Relaxed surfaces of CaFe15As32 (C2/m)

Miller indices refer to the conventional cell with roughly a = 16.0 Å, b = 12.1 Å, c = 10.5 Å, beta = 131.1°. A slab's termination, or an adsorbate's site, needn't be the most stable one. Unless it was free, the lattice is the bulk crystal's, which may come from another functional.

A (11-1) slab (64 As, 2 Ca and 30 Fe atoms, net moment 15.4 μB), relaxed in r2SCAN with the first 44 atoms held:
96
Lattice="10.0881 0 0 2.8056 9.7008 0 0 0 31.2704" pbc="T T F"
As 4.553 0.698 12.215
As 11.001 5.519 12.195
Fe 3.211 6.247 12.444
Fe 6.842 1.401 12.493
As 9.145 2.071 12.82
As 5.529 6.906 12.813
As 6.166 3.603 12.866
As 12.451 8.398 13.225
Fe 7.389 5.569 13.451
Fe 0.837 0.639 13.564
As 2.153 2.645 13.739
As 8.677 7.572 13.728
As 9.126 4.139 14.221
As 5.494 8.962 14.231
Fe 4.997 0.017 14.484
Fe 11.411 4.829 14.482
As 7.329 0.635 14.743
As 3.437 5.756 14.699
As 10.618 7.023 15.203
As 3.9 1.902 15.311
Ca 5.498 4.149 15.491
Fe 11.945 9 15.491
As 7.097 6.396 15.671
As 0.379 1.276 15.779
As 3.668 7.663 16.239
As 7.56 2.542 16.283
Fe 9.674 3.469 16.5
Fe 5.999 8.282 16.498
As 1.871 4.16 16.761
As 8.308 9.037 16.751
As 8.844 5.654 17.243
As 2.32 0.727 17.254
Fe 10.16 7.659 17.418
Fe 3.608 2.73 17.531
As 11.44 9.601 17.757
As 4.831 4.695 18.116
As 5.468 1.392 18.169
As 1.852 6.228 18.162
Fe 7.786 2.052 18.538
Fe 4.155 6.897 18.489
As 10.084 2.78 18.787
As 6.444 7.6 18.767
As 3.339 9.086 19.183
As 6.949 4.231 19.287
As 1.527 2.326 7.395
As 9.241 2.216 8.084
As 5.877 7.107 8.077
Ca 3.758 9.095 8.061
As 2.771 4.952 8.629
Fe 10.63 4.146 8.702
As 9.265 9.648 8.721
Fe 6.982 9.046 8.795
As 3.136 1.535 9.13
As 9.884 6.296 9.266
Fe 4.461 3.449 9.66
As 5.878 5.454 9.821
Fe 10.921 8.271 9.752
As 9.382 0.534 10.05
As 6.519 1.99 10.132
As 2.833 6.928 10.111
Fe 8.775 2.734 10.504
Fe 5.132 7.596 10.522
As 11.027 3.429 10.904
As 7.416 8.27 10.944
As 7.994 4.945 11.114
As 1.51 0.075 11.249
Fe 2.746 2.064 11.497
Fe 9.217 6.894 11.501
As 3.944 4.074 11.911
As 10.412 8.916 11.923
Fe 8.224 6.239 19.448
Fe 1.815 1.386 19.481
As 3.052 3.347 19.733
As 9.536 8.19 19.724
As 3.61 0.029 20.081
As 10.046 4.874 20.076
Fe 5.913 0.693 20.488
Fe 2.289 5.516 20.489
As 4.548 6.292 20.832
As 8.164 1.392 20.908
As 5.166 2.899 21.013
As 11.388 7.565 21.302
Fe 12.831 9.569 21.468
Fe 6.438 4.845 21.586
As 1.254 1.86 21.817
As 7.811 6.806 21.795
As 8.305 3.508 22.228
Fe 10.54 4.221 22.264
As 4.593 8.228 22.337
Fe 6.867 9.07 22.302
As 2.697 4.511 22.628
As 5.665 1.012 22.928
As 9.933 6.451 23.033
Fe 4.601 3.313 23.173
As 3.142 1.399 23.454
As 5.468 5.465 23.585

A (11-1) slab (64 As, 2 Ca and 30 Fe atoms, net moment 15.6 μB), relaxed in r2SCAN with the first 44 atoms held:
96
Lattice="10.0881 0 0 2.8056 9.7008 0 0 0 31.0907" pbc="T T F"
As 4.047 4.067 11.983
As 10.464 8.913 12.088
As 4.553 0.698 12.503
As 11.001 5.519 12.483
Fe 3.211 6.247 12.732
Fe 6.842 1.401 12.781
As 9.145 2.071 13.108
As 5.529 6.906 13.101
As 6.166 3.603 13.154
As 12.451 8.398 13.513
Fe 7.389 5.569 13.739
Fe 0.837 0.639 13.853
As 2.153 2.645 14.028
As 8.677 7.572 14.016
As 9.126 4.139 14.509
As 5.494 8.962 14.52
Fe 4.997 0.017 14.772
Fe 11.411 4.829 14.77
As 7.329 0.635 15.031
As 3.437 5.756 14.987
As 10.618 7.023 15.491
As 3.9 1.902 15.6
Ca 5.498 4.149 15.779
Fe 11.945 9 15.779
As 7.097 6.396 15.959
As 0.379 1.276 16.068
As 3.668 7.663 16.527
As 7.56 2.542 16.572
Fe 9.674 3.469 16.789
Fe 5.999 8.282 16.787
As 1.871 4.16 17.05
As 8.308 9.037 17.039
As 2.32 0.727 17.543
As 8.844 5.654 17.531
Fe 10.16 7.659 17.706
Fe 3.608 2.73 17.82
As 11.44 9.601 18.046
As 4.831 4.695 18.405
As 5.468 1.392 18.458
As 1.852 6.228 18.451
Fe 7.786 2.052 18.826
Fe 4.155 6.897 18.777
As 10.084 2.78 19.075
As 6.444 7.6 19.056
As 4.304 4.012 7.398
Ca 2.79 8.614 7.739
As 7.92 6.905 7.771
Fe 6.326 5.118 8.067
As 1.011 1.683 8.258
As 5.359 7.384 8.275
As 8.14 3.632 8.56
Fe 7.048 8.919 8.924
As 9.325 9.656 8.926
Fe 10.418 3.986 8.975
As 2.65 4.798 8.997
As 9.753 6.413 9.409
As 3.207 1.427 9.469
Fe 4.518 3.429 9.707
Fe 11.004 8.323 9.911
As 9.606 0.644 10.109
As 5.847 5.372 10.31
As 6.469 1.969 10.375
As 2.823 6.965 10.37
Fe 8.709 2.778 10.751
Fe 5.089 7.584 10.766
As 10.991 3.406 11.229
As 7.39 8.276 11.165
As 7.947 4.918 11.535
As 1.47 0.091 11.569
Fe 2.753 2.061 11.796
Fe 9.196 6.904 11.776
As 3.363 9.075 19.399
As 7.008 4.201 19.452
Fe 8.25 6.225 19.715
Fe 1.806 1.414 19.77
As 9.594 8.113 19.987
As 3.082 3.342 20.066
As 3.545 0.031 20.37
As 10.063 4.87 20.358
Fe 5.922 0.583 20.718
Fe 2.309 5.534 20.763
As 4.576 6.412 21.144
As 8.169 1.437 21.164
As 11.427 7.585 21.599
Fe 6.51 4.897 21.668
Fe 2.787 9.614 21.674
As 1.061 1.939 21.923
As 4.721 3.298 22.013
As 7.888 6.767 22.072
As 8.324 3.54 22.493
Fe 6.963 9.007 22.479
Fe 10.624 4.156 22.557
As 4.614 8.38 22.641
As 5.529 1.204 22.998
As 2.804 4.779 22.964
As 10.014 6.408 23.303

A (001) slab (64 As, 2 Ca and 30 Fe atoms, net moment 13.1 μB), relaxed in r2SCAN with the first 40 atoms held:
96
Lattice="10.0881 0 0 -2.6928 9.722 0 0 0 30.8026" pbc="T T F"
As -0.841 4.534 12.544
As 2.802 9.322 12.544
As 7.359 2.076 12.572
As 0.975 6.932 12.625
Fe 3.642 0.934 13.294
Fe -0.44 2.249 13.309
Fe 5.555 3.448 13.294
Fe 1.462 4.648 13.28
Fe 7.467 5.962 13.294
Fe 3.307 7.072 13.28
Fe -0.836 8.309 13.294
Fe 5.11 9.546 13.309
As 1.862 2.363 14.045
As 3.751 4.821 14.017
As 5.615 7.297 14.045
As -2.646 9.686 13.964
As 4.959 1.936 15.041
As 6.853 4.427 15.041
As -1.341 6.792 15.082
As 0.492 9.202 15.082
As 6.706 0.221 15.329
As 8.972 3.2 15.329
As 0.646 5.328 15.474
As 2.433 7.677 15.474
As -2.415 9.511 16.409
As 1.844 2.394 16.542
As 3.719 4.845 16.518
As 5.58 7.306 16.542
Fe 2.391 0.14 17.294
Ca 8.304 1.357 17.276
Fe 4.129 2.574 17.258
Fe 0.107 3.843 17.276
Fe 6.017 5.056 17.258
Fe 1.914 6.218 17.276
Fe 7.899 7.38 17.294
Fe 3.721 8.594 17.276
As 4.676 0.32 18.01
As 8.335 5.13 18.01
As 0.108 7.591 18.034
As 6.243 2.925 18.143
As 5.25 3.68 7.774
As 7.017 0.208 8.086
As 9.068 2.904 8.086
As 2.874 1.841 8.511
Ca 3.026 5.372 8.53
As 6.389 6.461 8.511
As -1.915 9.13 8.717
Fe 5.163 1.787 9.237
Fe 7.052 4.27 9.237
Fe 9.073 0.772 9.347
Fe -1.479 6.895 9.306
Fe 0.356 9.307 9.306
Fe 0.988 3.041 9.386
Fe 4.729 7.958 9.386
As 0.887 6.999 9.838
As -0.725 4.694 9.988
As 2.678 9.168 9.988
As 7.328 2.099 10.162
As 2.35 4.02 11.133
As 4.149 6.385 11.133
As 0.366 1.601 11.184
As 5.95 8.942 11.184
As 2.314 0.126 11.544
As 4.261 2.501 11.542
As 6.122 4.948 11.542
As 7.892 7.458 11.544
As 1.433 4.749 19.057
As 3.201 7.074 19.057
As -0.17 2.496 19.243
As 4.945 9.22 19.243
As 1.572 0.773 19.457
As 3.373 3.22 19.489
As 5.192 5.612 19.489
As 7.07 8 19.457
As 4.574 0.195 20.52
As 8.428 5.262 20.52
As 0.057 7.631 20.517
As 6.522 2.713 20.614
Fe 6.849 0.41 21.329
Fe 2.863 1.719 21.309
Fe 8.828 3.012 21.329
Fe 4.699 4.099 21.312
Fe 0.616 5.383 21.321
Fe 6.503 6.504 21.309
Fe 2.372 7.692 21.321
Fe -1.825 9.062 21.257
As 9.169 0.699 21.79
As 1.015 3.14 21.95
As 2.907 5.462 21.95
As 4.64 7.906 21.95
As 4.834 1.993 22.605
As 6.765 4.532 22.605
As 2.269 0.154 23.03
As 7.852 7.494 23.03
As -0.149 6.246 23.49
As 1.336 8.199 23.49

A (20-1) slab (64 As, 2 Ca and 30 Fe atoms, net moment 8.8 μB), relaxed in r2SCAN with the first 41 atoms held:
96
Lattice="10.0984 0 0 -2.7107 9.7278 0 0 0 30.6177" pbc="T T F"
As -0.339 2.607 12.475
As 4.785 9.354 12.475
As 1.432 4.728 12.609
As 3.217 7.079 12.609
Ca 0 0 13.325
Fe 5.989 1.208 13.297
Fe 1.889 2.487 13.325
Fe 7.832 3.634 13.297
Fe 3.694 4.864 13.325
Fe 5.499 7.241 13.325
Fe -0.444 6.094 13.354
Fe 1.398 8.52 13.354
As 4.171 2.648 14.042
As 5.956 4.999 14.042
As 2.603 0.373 14.176
As 7.727 7.12 14.176
As 7.231 2.177 15.142
As -0.984 4.524 15.146
As 2.765 9.461 15.146
As 0.867 7.011 15.157
As 0.998 3.036 15.461
As 2.845 5.509 15.466
As 4.731 7.951 15.461
As 9.127 0.738 15.769
As 4.183 2.592 16.541
As 6.014 5.003 16.541
As 2.375 0.161 16.621
As 7.87 7.397 16.621
Fe 4.667 0.422 17.301
Fe 0.507 1.573 17.348
Fe 6.451 2.77 17.301
Fe 2.296 3.968 17.253
Fe 8.234 5.119 17.301
Fe 4.182 6.451 17.253
Fe 0.046 7.634 17.301
Fe 6.008 8.817 17.348
As 0.428 5.379 17.981
As 2.321 7.871 17.981
As 6.888 0.538 18.061
As 8.718 2.949 18.061
As 3.774 4.803 18.832
As 2.666 2.129 7.458
As 6.052 6.589 7.458
As 9.419 0.516 8.049
As 3.084 5.327 8.017
As 4.967 1.834 8.522
As 6.954 4.451 8.522
As -1.43 6.81 8.61
As 0.443 9.277 8.61
Fe 1.425 1 9.239
Fe 7.42 2.034 9.24
Fe 6.807 8.086 9.239
Fe 0.97 6.933 9.304
Fe 3.305 3.367 9.39
Fe -0.939 4.697 9.37
Fe 5.032 5.64 9.39
Fe 2.611 9.371 9.37
As -0.376 2.41 9.985
As 1.344 4.705 10.048
As 3.216 7.171 10.048
As 4.965 9.443 9.985
As -1.727 8.981 10.742
As 2.659 1.858 11.177
As 4.568 4.2 11.239
As 6.312 6.668 11.177
As 6.54 2.702 11.531
As 0.158 7.549 11.517
As 4.572 0.317 11.563
As 8.309 5.238 11.563
As 10.096 0.002 19.061
As 1.877 2.488 19.064
As 5.495 7.251 19.064
As 3.812 0.982 19.426
As 5.652 3.376 19.399
As 7.465 5.792 19.426
As -0.756 8.243 19.4
As 6.896 0.522 20.636
As 8.736 2.944 20.636
As 0.367 5.197 20.551
As 2.48 7.979 20.551
Fe 9.204 0.679 21.246
Fe -1.332 6.752 21.177
Fe 0.526 9.199 21.177
Fe 5.05 2.041 21.29
Fe 0.929 2.903 21.264
Fe 6.777 4.315 21.29
Fe 4.841 8.054 21.264
Ca 3.137 5.287 21.678
As 1.411 0.717 21.817
As 7.076 8.176 21.817
As 0.715 7.126 22.32
As 6.964 2.381 22.69
As 3.024 2.707 22.705
As 5.592 6.088 22.705
As 4.209 0.631 23.066
As 7.909 5.504 23.066

A (100) slab (64 As, 2 Ca and 30 Fe atoms, net moment 13.9 μB), relaxed in r2SCAN with the first 47 atoms held:
96
Lattice="10.5425 0 0 0 12.2151 0 0 0 25.8274" pbc="T T F"
As 4.351 0 10.53
As 9.636 3.022 10.532
As 9.636 9.193 10.532
As 4.362 3.099 10.56
As 9.648 6.108 10.554
As 4.362 9.116 10.56
As 9.52 0 10.869
Fe 2.67 1.523 11.344
Fe 2.67 10.692 11.344
Fe 7.888 1.559 11.399
Fe 7.975 4.548 11.355
Fe 2.651 4.584 11.41
Fe 2.651 7.631 11.41
Fe 7.975 7.667 11.355
Fe 7.888 10.656 11.399
As 6.343 6.108 11.885
As 6.215 0 12.2
As 0.958 3.008 12.194
As 6.227 3.086 12.222
As 0.97 6.108 12.224
As 6.227 9.129 12.222
As 0.958 9.207 12.194
As 1.014 0 12.252
As 3.631 1.476 13.583
As 8.884 1.514 13.628
As 3.447 4.236 13.575
As 8.964 4.543 13.598
As 8.964 7.672 13.598
As 3.447 7.979 13.575
As 3.631 10.739 13.583
As 8.884 10.702 13.628
Fe 0.03 0 14.41
Fe 5.301 0 14.41
Fe 0.03 2.949 14.41
Fe 5.301 2.985 14.41
Fe 0.03 6.108 14.41
Ca 5.301 6.108 14.41
Fe 5.301 9.23 14.41
Fe 0.03 9.266 14.41
As 1.718 1.514 15.191
As 6.971 1.476 15.236
As 7.155 4.236 15.244
As 1.638 4.543 15.221
As 1.638 7.672 15.221
As 7.155 7.979 15.244
As 1.718 10.702 15.191
As 6.971 10.739 15.236
Ca 0.641 0 6.908
As 8.912 4.424 7.223
As 8.912 7.791 7.223
As 3.652 1.496 7.311
As 8.88 1.967 7.252
As 3.635 4.584 7.302
As 3.635 7.631 7.302
As 8.88 10.248 7.252
As 3.652 10.719 7.311
Fe 5.332 0 8.32
Fe 5.275 3.125 8.325
Fe 0.035 6.108 8.284
Fe 5.272 6.108 8.326
Fe 5.275 9.09 8.325
Fe 0.129 3.07 8.408
Fe 0.129 9.145 8.408
As 7.054 1.575 9.036
As 1.835 4.635 9.037
As 7.09 4.564 8.983
As 1.835 7.58 9.037
As 7.09 7.651 8.983
As 7.054 10.64 9.036
As 1.855 1.484 9.073
As 1.855 10.731 9.073
As 4.302 6.108 10.526
As 4.459 0 16.668
As 9.758 0 16.717
As 4.484 3.013 16.718
As 9.765 2.995 16.718
As 9.722 6.108 16.675
As 4.484 9.202 16.718
As 9.765 9.22 16.718
Fe 2.698 1.51 17.405
Fe 2.626 4.339 17.434
Fe 7.984 4.523 17.405
Fe 7.984 7.693 17.405
Fe 2.626 7.876 17.434
Fe 2.698 10.705 17.405
Fe 7.953 1.448 17.459
Fe 7.953 10.767 17.459
As 4.106 6.108 17.884
As 1.089 6.108 18.307
As 6.275 0 18.432
As 6.349 3.044 18.418
As 6.482 6.108 18.367
As 6.349 9.171 18.418
As 1.072 0 18.452
As 1.017 2.919 18.477
As 1.017 9.296 18.477
